Relaxed surfaces of Zr4Sn2NC (Pmma)

Miller indices refer to the conventional cell with roughly a = 14.6 Å, b = 3.3 Å, c = 5.8 Å. A slab's termination, or an adsorbate's site, needn't be the most stable one. Unless it was free, the lattice is the bulk crystal's, which may come from another functional.

A (100) slab (2 C, 2 N, 4 Sn and 8 Zr atoms), relaxed in r2SCAN with the first 6 atoms held:
16
Lattice="3.3411 0 0 0 5.7619 0 0 0 27.2632" pbc="T T F"
N 0 0 11.166
C 1.671 2.881 11.166
Zr 1.671 0.958 12.416
Zr 0 3.844 12.43
Sn 0 1.906 14.833
Sn 1.671 4.804 14.833
Sn 1.671 0.941 7.275
Sn 0 3.874 7.41
Zr 0 1.913 9.917
Zr 1.671 4.81 9.951
Zr 0 3.839 17.244
Zr 1.671 0.955 17.259
C 1.671 2.879 18.513
N 0 5.755 18.495
Zr 0 1.901 19.735
Zr 1.671 4.809 19.708

A (001) slab (4 C, 4 N, 8 Sn and 16 Zr atoms), relaxed in r2SCAN with the first 16 atoms held:
32
Lattice="3.3411 0 0 0 14.6658 0 0 0 27.4718" pbc="T T F"
Sn 0 3.666 11.312
Zr 0 8.597 11.324
Zr 0 13.402 11.324
C 1.671 0 12.287
C 1.671 7.333 12.287
Zr 0 1.264 13.25
Zr 0 6.069 13.25
Sn 0 10.999 13.262
Sn 1.671 3.666 14.21
Zr 1.671 8.582 14.21
Zr 1.671 13.416 14.21
N 0 0 15.168
N 0 7.333 15.168
Zr 1.671 1.249 16.126
Zr 1.671 6.083 16.126
Sn 1.671 10.999 16.126
Sn 0 10.999 7.547
Zr 1.671 8.599 8.627
Zr 1.671 13.399 8.627
N 0 0.03 9.38
N 0 7.303 9.38
Zr 1.671 1.209 10.366
Zr 1.671 6.123 10.366
Sn 1.671 10.999 10.367
Sn 0 3.666 17.101
Zr 0 8.553 17.064
Zr 0 13.446 17.064
C 1.671 7.368 18.093
C 1.671 14.631 18.093
Zr 0 1.278 18.876
Zr 0 6.055 18.876
Sn 1.671 3.666 19.999

A (011) slab (8 C, 8 N, 16 Sn and 32 Zr atoms), relaxed in r2SCAN:
64
Lattice="6.6605 0 0 0 14.6658 0 0 0 27.5393" pbc="T T F"
Sn 1.64 10.999 7.537
Sn 4.977 10.999 7.493
Zr 3.32 8.664 8.652
Zr 6.626 8.678 8.673
Zr 3.32 13.334 8.652
Zr 6.626 13.32 8.673
C 1.646 7.372 9.405
N 4.97 7.394 9.448
C 1.646 14.626 9.405
N 4.97 14.604 9.448
Zr 3.317 1.15 10.412
Zr 6.627 1.173 10.383
Zr 3.317 6.183 10.412
Zr 6.627 6.16 10.383
Sn 3.316 10.999 10.445
Sn 6.629 10.999 10.488
Sn 4.954 3.666 11.005
Sn 1.664 3.666 11.073
Zr 1.646 8.619 11.434
Zr 4.967 8.62 11.449
Zr 1.646 13.38 11.434
Zr 4.967 13.379 11.449
N 3.305 0.003 12.339
C 6.636 0.002 12.333
N 3.305 7.33 12.339
C 6.636 7.331 12.333
Zr 1.639 1.254 13.282
Zr 4.966 1.271 13.269
Zr 1.639 6.078 13.282
Zr 4.966 6.062 13.269
Sn 1.643 10.999 13.389
Sn 4.963 10.999 13.429
Sn 6.638 3.666 14.111
Sn 3.298 3.666 14.15
Zr 3.302 8.587 14.258
Zr 6.635 8.604 14.271
Zr 3.302 13.411 14.258
Zr 6.635 13.395 14.271
N 1.636 7.336 15.201
C 4.966 7.335 15.206
N 1.636 14.663 15.201
C 4.966 14.664 15.206
Zr 3.295 1.286 16.105
Zr 6.635 1.287 16.09
Zr 3.295 6.047 16.105
Zr 6.635 6.046 16.09
Sn 3.277 10.999 16.466
Sn 6.647 10.999 16.534
Sn 1.625 3.666 17.095
Sn 4.972 3.666 17.051
Zr 1.623 8.483 17.127
Zr 1.623 13.516 17.127
Zr 4.974 8.506 17.157
Zr 4.974 13.493 17.157
C 3.295 0.039 18.134
N 6.631 0.061 18.092
C 3.295 7.294 18.134
N 6.631 7.272 18.092
Zr 1.62 1.331 18.888
Zr 4.975 1.345 18.866
Zr 1.62 6.002 18.888
Zr 4.975 5.988 18.866
Sn 3.301 3.666 20.002
Sn 6.625 3.666 20.046

A (101) slab (4 C, 4 N, 8 Sn and 16 Zr atoms), relaxed in r2SCAN with the first 12 atoms held:
32
Lattice="3.3411 0 0 0 15.7571 0 0 0 24.8518" pbc="T T F"
N 0 2.107 10.63
C 1.671 9.985 10.63
Zr 1.671 3.62 11.065
Sn 0 6.217 11.064
Zr 0 9.161 11.989
Zr 1.671 11.851 11.963
Zr 0 1.632 12.877
Sn 1.671 14.802 12.863
C 1.671 3.16 13.312
N 0 11.039 13.312
Zr 0 4.689 13.746
Sn 1.671 7.276 13.761
Sn 1.671 12.799 7.505
Zr 0 15.375 7.666
C 1.671 1.096 7.938
Sn 1.671 5.186 8.266
N 0 8.958 8.283
Zr 0 2.585 8.448
Zr 1.671 8.128 9.105
Zr 0 10.782 9.216
Zr 1.671 0.6 10.245
Sn 0 13.74 10.195
Zr 0 12.925 14.624
Zr 1.671 10.21 14.655
Zr 1.671 2.793 15.561
Sn 0 0.215 15.792
N 0 4.262 16.044
C 1.671 12.056 15.965
Zr 1.671 5.724 16.254
Sn 0 8.348 16.656
Zr 1.671 13.875 17.244
Zr 0 11.306 17.306

A (111) slab (8 C, 8 N, 16 Sn and 32 Zr atoms), relaxed in r2SCAN with the first 26 atoms held:
64
Lattice="6.6605 0 0 1.676 14.9479 0 0 0 27.3022" pbc="T T F"
N 3.308 13.271 11.524
C 6.639 13.271 11.524
Sn 1.642 9.488 11.761
Sn 4.957 9.489 11.753
Zr 3.299 6.93 12.237
Zr 6.634 6.944 12.242
Zr 1.642 14.311 12.712
Zr 4.967 14.325 12.712
N 1.632 5.518 12.942
C 4.963 5.518 12.942
Zr 3.299 11.673 13.172
Zr 6.634 11.658 13.172
Zr 3.291 4.092 13.641
Zr 6.626 4.106 13.647
Sn 1.623 1.548 14.122
Sn 4.968 1.547 14.131
N 1.632 12.712 14.36
C 4.963 12.712 14.36
Sn 3.281 8.93 14.589
Sn 6.626 8.929 14.597
Zr 1.623 6.371 15.073
Zr 4.958 6.385 15.078
Zr 3.291 13.766 15.548
Zr 6.626 13.752 15.548
C 3.287 4.959 15.778
N 6.617 4.959 15.778
Zr 3.366 12.76 7.729
Zr 6.59 12.719 7.752
Sn 3.319 9.961 8.445
Sn 6.625 9.945 8.561
C 1.649 13.809 8.647
N 4.973 13.803 8.729
Zr 1.653 7.52 9.57
Zr 4.955 7.518 9.575
Zr 3.318 14.787 9.909
Zr 6.629 14.815 9.878
C 6.635 6.102 10.027
N 3.302 6.109 10.063
Zr 1.643 12.145 10.349
Zr 4.969 12.139 10.383
Zr 4.959 4.732 10.792
Zr 1.645 4.753 10.821
Sn 3.284 2.166 11.026
Sn 6.649 2.159 11.072
Zr 4.967 11.131 16.13
Zr 1.619 11.152 16.119
Zr 1.617 3.535 16.431
Zr 4.957 3.54 16.42
Sn 3.29 0.993 16.941
Sn 6.608 0.986 16.968
C 3.287 12.172 17.284
N 6.628 12.187 17.253
Sn 1.596 8.381 17.52
Sn 4.974 8.385 17.568
Zr 3.299 5.776 17.895
Zr 6.602 5.759 17.864
Zr 1.616 13.292 18.284
Zr 4.97 13.299 18.269
N 4.953 4.391 18.612
C 1.615 4.402 18.653
Zr 3.296 2.979 19.124
Zr 6.601 2.985 19.143
Sn 1.623 0.46 19.798
Sn 4.942 0.45 19.841

A (102) slab (8 C, 8 N, 16 Sn and 32 Zr atoms), relaxed in r2SCAN with the first 26 atoms held:
64
Lattice="3.3411 0 0 0 29.8922 0 0 0 27.2629" pbc="T T F"
C 1.671 8.861 11.516
N 0 23.807 11.516
Sn 1.671 27.59 11.749
Sn 0 12.647 11.765
Zr 0 0.24 12.228
Zr 1.671 15.201 12.23
Zr 0 7.807 12.704
Zr 1.671 22.766 12.697
C 1.671 1.666 12.929
N 0 16.612 12.929
Zr 1.671 10.458 13.161
Zr 0 25.417 13.154
Zr 0 3.092 13.631
Zr 1.671 18.023 13.628
Sn 1.671 5.634 14.109
Sn 0 20.577 14.093
N 0 9.417 14.342
C 1.671 24.363 14.342
Sn 1.671 13.199 14.576
Sn 0 28.148 14.592
Zr 1.671 0.811 15.057
Zr 0 15.742 15.054
Zr 1.671 8.375 15.524
Zr 0 23.308 15.531
N 0 2.221 15.756
C 1.671 17.167 15.756
Zr 0 24.369 7.718
Zr 1.671 9.358 7.751
Sn 1.671 12.142 8.457
Sn 0 27.152 8.533
N 0 8.319 8.695
C 1.671 23.292 8.67
Zr 0 14.587 9.542
Zr 1.671 29.569 9.587
Zr 1.671 7.324 9.877
Zr 0 22.288 9.899
N 0 1.076 10.047
C 1.671 16.013 10.033
Zr 0 9.993 10.352
Zr 1.671 24.938 10.364
Zr 1.671 2.431 10.786
Zr 0 17.391 10.807
Sn 0 5.011 11.019
Sn 1.671 19.972 11.036
Zr 0 10.994 16.105
Zr 1.671 25.923 16.102
Zr 1.671 3.631 16.403
Zr 0 18.597 16.41
Sn 0 6.185 16.932
Sn 1.671 21.137 16.922
N 0 24.887 17.229
C 1.671 9.941 17.255
Sn 0 13.763 17.526
Sn 1.671 28.668 17.53
Zr 0 1.392 17.838
Zr 1.671 16.375 17.87
Zr 1.671 23.789 18.226
Zr 0 8.818 18.277
C 1.671 2.775 18.604
N 0 17.735 18.601
Zr 0 4.197 19.127
Zr 1.671 19.139 19.087
Sn 0 21.67 19.742
Sn 1.671 6.72 19.833

A (201) slab (6 C, 6 N, 12 Sn and 24 Zr atoms), relaxed in r2SCAN with the first 16 atoms held:
48
Lattice="3.3411 0 0 0 18.6516 0 0 0 27.8831" pbc="T T F"
N 0 1.354 12.049
N 0 10.68 12.049
Zr 1.671 12.254 12.031
Zr 1.671 9.105 12.068
Zr 0 3.533 12.776
Sn 0 6.619 12.815
Zr 1.671 0.963 13.574
Sn 1.671 16.531 13.561
C 1.671 3.134 14.314
Zr 0 10.871 14.338
C 1.671 12.46 14.314
Zr 0 14.049 14.291
Zr 1.671 5.304 15.054
Sn 1.671 8.389 15.068
Sn 0 18.3 15.813
Zr 0 2.735 15.853
N 0 7.074 7.496
Zr 1.671 8.601 7.637
Zr 1.671 5.622 7.709
N 0 16.615 7.754
Sn 0 2.962 7.997
Zr 0 18.592 8.319
Sn 1.671 12.851 8.777
Zr 1.671 15.982 8.771
C 1.671 18.177 9.745
C 1.671 8.904 9.818
Zr 0 10.479 9.787
Zr 0 7.29 9.872
Zr 1.671 1.743 10.534
Sn 1.671 4.736 10.494
Sn 0 14.674 11.179
Zr 0 17.815 11.322
Zr 1.671 15.795 16.506
N 0 4.916 16.573
Zr 1.671 12.669 16.587
N 0 14.224 16.567
Zr 0 7.128 17.297
Sn 0 10.24 17.425
Zr 1.671 4.581 18.075
Sn 1.671 1.53 18.383
Zr 0 17.535 18.665
C 1.671 6.743 18.821
Zr 0 14.468 18.802
C 1.671 16.04 18.861
Zr 1.671 8.87 19.601
Sn 1.671 11.965 19.744
Zr 0 6.335 20.294
Sn 0 3.332 20.495
